Relaxed structures from a DFT study of pyrrole adsorbed on bare Rh(111)

They can include metastable forms and reference structures, such as a clean host or a free molecule. Learned potentials proposed many of the starting structures, and made any amorphous part.

A slab (C4H5NRh64), relaxed in r2SCAN+rVV10 with the first 32 atoms held:
74
Lattice="10.7142 0 0 -5.3571 9.2788 0 0 0 27" pbc="T T F"
Rh 0 1.546 5
Rh 2.679 1.546 5
Rh 5.357 1.546 5
Rh 8.036 1.546 5
Rh -1.339 3.866 5
Rh 1.339 3.866 5
Rh 4.018 3.866 5
Rh 6.696 3.866 5
Rh -2.679 6.186 5
Rh 0 6.186 5
Rh 2.679 6.186 5
Rh 5.357 6.186 5
Rh -4.018 8.506 5
Rh -1.339 8.506 5
Rh 1.339 8.506 5
Rh 4.018 8.506 5
Rh 1.339 0.773 7.187
Rh 4.018 0.773 7.187
Rh 6.696 0.773 7.187
Rh 9.375 0.773 7.187
Rh 0 3.093 7.187
Rh 2.679 3.093 7.187
Rh 5.357 3.093 7.187
Rh 8.036 3.093 7.187
Rh -1.339 5.413 7.187
Rh 1.339 5.413 7.187
Rh 4.018 5.413 7.187
Rh 6.696 5.413 7.187
Rh -2.679 7.732 7.187
Rh 0 7.732 7.187
Rh 2.679 7.732 7.187
Rh 5.357 7.732 7.187
Rh 0.004 0.01 9.339
Rh 8.025 0.014 9.33
Rh 1.337 2.317 9.339
Rh 4.013 2.313 9.335
Rh 6.693 2.325 9.338
Rh -0.011 4.642 9.341
Rh 2.671 4.643 9.332
Rh 5.359 4.641 9.33
Rh -4.016 6.959 9.339
Rh -1.354 6.957 9.347
Rh 1.325 6.962 9.338
Rh 4.013 6.972 9.323
Rh -1.342 2.349 9.357
Rh -2.671 4.649 9.363
Rh -2.669 9.264 9.35
Rh -0.02 9.267 9.352
Rh 2.686 1.532 11.497
Rh 5.335 1.532 11.494
Rh -0.011 1.577 11.497
Rh 8.034 1.575 11.49
Rh 1.366 3.841 11.484
Rh 6.651 3.834 11.485
Rh 4.004 3.862 11.484
Rh 0.061 6.182 11.485
Rh 2.693 6.197 11.48
Rh 5.291 6.198 11.473
Rh -4.073 8.543 11.477
Rh 1.366 8.53 11.477
Rh 4 8.531 11.485
Rh -2.821 6.197 11.608
Rh -1.32 3.928 11.673
Rh -1.307 8.454 11.679
C -1.292 4.986 13.53
N -0.446 6.198 13.475
C -1.265 7.429 13.538
C -2.653 5.508 13.646
C -2.637 6.932 13.643
H 7.241 4.901 14.006
H -3.447 7.555 14.001
H 0.382 6.185 14.058
H -0.926 4.234 14.231
H -0.889 8.162 14.251

A slab (C4H5NRh64), relaxed in rev-vdW-DF2 with the first 32 atoms held:
74
Lattice="10.7806 0 0 -5.3903 9.3363 0 0 0 27.1674" pbc="T T F"
Rh 0 1.556 5.031
Rh 2.696 1.556 5.031
Rh 5.39 1.556 5.031
Rh 8.086 1.556 5.031
Rh -1.347 3.89 5.031
Rh 1.347 3.89 5.031
Rh 4.043 3.89 5.031
Rh 6.737 3.89 5.031
Rh -2.696 6.224 5.031
Rh 0 6.224 5.031
Rh 2.696 6.224 5.031
Rh 5.39 6.224 5.031
Rh -4.043 8.559 5.031
Rh -1.347 8.559 5.031
Rh 1.347 8.559 5.031
Rh 4.043 8.559 5.031
Rh 1.347 0.778 7.232
Rh 4.043 0.778 7.232
Rh 6.737 0.778 7.232
Rh 9.433 0.778 7.232
Rh 0 3.112 7.232
Rh 2.696 3.112 7.232
Rh 5.39 3.112 7.232
Rh 8.086 3.112 7.232
Rh -1.347 5.447 7.232
Rh 1.347 5.447 7.232
Rh 4.043 5.447 7.232
Rh 6.738 5.447 7.232
Rh -2.696 7.78 7.232
Rh 0 7.78 7.232
Rh 2.696 7.78 7.232
Rh 5.39 7.78 7.232
Rh -0.001 0.018 9.409
Rh 2.687 0.019 9.409
Rh 5.381 0.007 9.391
Rh 8.084 0.006 9.392
Rh -1.334 2.328 9.415
Rh 1.342 2.329 9.407
Rh 4.019 2.327 9.418
Rh 6.732 2.338 9.394
Rh -2.689 4.666 9.388
Rh 0.008 4.66 9.409
Rh 2.679 4.661 9.411
Rh 5.376 4.667 9.39
Rh -4.048 7.022 9.399
Rh -1.353 7.011 9.395
Rh 1.342 7.003 9.393
Rh 4.037 7.011 9.392
Rh -1.397 3.92 11.547
Rh 4.07 3.917 11.544
Rh -4.05 8.534 11.545
Rh 5.404 1.554 11.561
Rh 8.053 1.556 11.56
Rh 1.338 3.925 11.609
Rh 6.729 3.902 11.557
Rh -2.706 6.231 11.556
Rh -0.015 6.248 11.56
Rh 2.692 6.244 11.559
Rh 5.385 6.231 11.558
Rh -1.335 8.552 11.557
Rh 1.341 8.56 11.56
Rh 4.017 8.554 11.554
Rh -0.044 1.565 11.748
Rh 2.724 1.562 11.749
N 1.329 3.279 13.639
C 0.159 2.41 13.682
C 2.507 2.419 13.68
C 0.603 1.048 13.762
C 2.073 1.054 13.762
H -0.741 2.831 14.132
H 3.404 2.847 14.128
H 0.015 0.238 14.191
H 2.667 0.249 14.194
H 1.327 4.082 14.276

A slab (C4H5NRh64), relaxed in vdW-DF2 with the first 32 atoms held:
74
Lattice="11.1738 0 0 -5.5869 9.6768 0 0 0 28.1583" pbc="T T F"
Rh 0 1.612 5.215
Rh 2.794 1.612 5.215
Rh 5.587 1.612 5.215
Rh 8.381 1.612 5.215
Rh -1.396 4.032 5.215
Rh 1.396 4.032 5.215
Rh 4.19 4.032 5.215
Rh 6.983 4.032 5.215
Rh -2.794 6.451 5.215
Rh 0 6.451 5.215
Rh 2.794 6.451 5.215
Rh 5.587 6.451 5.215
Rh -4.19 8.871 5.215
Rh -1.396 8.871 5.215
Rh 1.396 8.871 5.215
Rh 4.19 8.871 5.215
Rh 1.396 0.806 7.495
Rh 4.19 0.806 7.495
Rh 6.983 0.806 7.495
Rh 9.777 0.806 7.495
Rh 0 3.226 7.495
Rh 2.794 3.226 7.495
Rh 5.587 3.226 7.495
Rh 8.381 3.226 7.495
Rh -1.396 5.645 7.495
Rh 1.396 5.645 7.495
Rh 4.19 5.645 7.495
Rh 6.983 5.645 7.495
Rh -2.794 8.064 7.495
Rh 0 8.064 7.495
Rh 2.794 8.064 7.495
Rh 5.587 8.064 7.495
Rh 5.577 0.008 9.728
Rh 8.38 0.007 9.729
Rh 1.391 2.412 9.748
Rh 6.978 2.422 9.733
Rh -2.786 4.834 9.72
Rh 5.573 4.836 9.722
Rh -4.196 7.279 9.731
Rh -1.402 7.267 9.732
Rh 1.391 7.258 9.73
Rh 4.184 7.267 9.729
Rh 0.001 0.024 9.755
Rh 2.784 0.025 9.754
Rh -1.374 2.408 9.766
Rh 4.158 2.408 9.768
Rh 0.013 4.826 9.751
Rh 2.774 4.828 9.753
Rh -4.197 8.829 11.948
Rh 5.603 1.61 11.984
Rh 8.345 1.611 11.983
Rh 6.975 4.045 11.973
Rh -1.456 4.072 11.957
Rh 1.386 4.073 12.036
Rh 4.228 4.068 11.953
Rh -2.805 6.458 11.973
Rh -0.017 6.479 11.98
Rh 2.792 6.476 11.98
Rh 5.582 6.457 11.975
Rh -1.383 8.864 11.977
Rh 1.39 8.872 11.98
Rh 4.162 8.866 11.972
Rh -0.054 1.624 12.219
Rh 2.831 1.621 12.22
C 0.205 2.482 14.237
C 2.56 2.489 14.237
N 1.38 3.358 14.166
C 0.655 1.134 14.346
C 2.119 1.138 14.347
H -0.699 2.908 14.643
H 3.463 2.921 14.639
H 0.061 0.314 14.718
H 2.718 0.323 14.722
H 1.378 4.166 14.786
